Relaxed crystal structures

NbNi15Al4 (P4/mmm), relaxed in r2SCAN:
{"group": "P4/mmm", "cell": {"a": 3.56, "c": 17.623}, "sites": [["Nb", "1a", 0, 0, 0], ["Ni", "1c", 0.5, 0.5, 0], ["Ni", "2e", 0, 0.5, 0.5], ["Ni", "2h", 0.5, 0.5, 0.2031], ["Ni", "2h", 0.5, 0.5, 0.4007], ["Ni", "4i", 0, 0.5, 0.1037], ["Ni", "4i", 0, 0.5, 0.3024], ["Al", "2g", 0, 0, 0.205], ["Al", "2g", 0, 0, 0.4011]]}

Dy3Ni7Be2 (R-3m), relaxed in r2SCAN:
{"group": "R-3m", "cell": {"a": 4.997, "c": 22.398}, "sites": [["Dy", "3a", 0, 0, 0], ["Dy", "6c", 0, 0, 0.1409], ["Ni", "3b", 0, 0, 0.5], ["Ni", "18h", 0.1655, 0.8345, 0.4089], ["Be", "6c", 0, 0, 0.3327]]}

DyNi3Be2 (P6/mmm), relaxed in r2SCAN:
{"group": "P6/mmm", "cell": {"a": 4.966, "c": 3.393}, "sites": [["Dy", "1a", 0, 0, 0], ["Be", "2c", "1/3", "2/3", 0], ["Ni", "3g", 0.5, 0, 0.5]]}

Ca3Ni6RuB2 (Cm), relaxed in r2SCAN:
{"group": "Cm", "cell": {"a": 9.048, "b": 5.099, "c": 7.694, "beta": 112.94}, "sites": [["Ca", "2a", 0, 0, 0], ["Ca", "2a", 0.1371, 0, 0.4317], ["Ca", "2a", 0.2865, 0, 0.8675], ["Ni", "2a", 0.5802, 0, 0.2376], ["Ni", "2a", 0.6443, 0, 0.9375], ["Ni", "4b", 0.3221, 0.2557, 0.237], ["Ni", "4b", 0.4517, 0.2455, 0.6269], ["Ru", "2a", 0.698, 0, 0.6354], ["B", "2a", 0.4711, 0, 0.4225], ["B", "2a", 0.8054, 0, 0.4381]]}
